Relaxed surfaces of Hf3BN2 (Immm)

Miller indices refer to the conventional cell with roughly a = 3.3 Å, b = 4.6 Å, c = 9.8 Å. A slab's termination, or an adsorbate's site, needn't be the most stable one. Unless it was free, the lattice is the bulk crystal's, which may come from another functional.

A (010) slab with CO added as an adsorbate (B8CHf24N16O), relaxed in RPBE with the first 24 atoms held:
50
Lattice="6.6162 0 0 0 9.9206 0 0 0 21.9757" pbc="T T F"
B 1.654 4.96 6.088
B 4.962 4.96 6.088
N 1.654 1.586 6.266
N 4.962 1.586 6.266
Hf 0 3.228 6.344
Hf 3.308 3.228 6.344
Hf 0 6.692 6.344
Hf 3.308 6.692 6.344
N 1.654 8.334 6.266
N 4.962 8.334 6.266
Hf 0 0 6.391
Hf 3.308 0 6.391
N 0 3.318 8.501
N 3.308 3.318 8.501
Hf 1.654 4.96 8.535
Hf 4.962 4.96 8.535
N 0 6.603 8.501
N 3.308 6.603 8.501
B 0 0 8.618
B 3.308 0 8.618
Hf 1.654 1.655 8.648
Hf 4.962 1.655 8.648
Hf 1.654 8.266 8.648
Hf 4.962 8.266 8.648
Hf 0 3.318 10.826
Hf 3.308 3.315 10.805
Hf 0 6.603 10.826
Hf 3.308 6.605 10.805
Hf 0 0 10.943
Hf 3.308 0 10.938
B 1.653 4.96 10.857
B 4.963 4.96 10.857
N 1.649 1.64 10.979
N 4.967 1.64 10.979
N 1.649 8.281 10.979
N 4.967 8.281 10.979
Hf 1.702 1.763 13.109
Hf 4.914 1.763 13.109
Hf 1.64 4.96 13.08
Hf 4.977 4.96 13.08
Hf 1.702 8.158 13.109
Hf 4.914 8.158 13.109
N 3.308 3.347 13.218
N 0 3.376 13.216
N 0 6.545 13.216
N 3.308 6.574 13.218
B 3.308 0 13.321
B 0 0 13.44
C 0 9.918 14.878
O 0 9.916 16.077
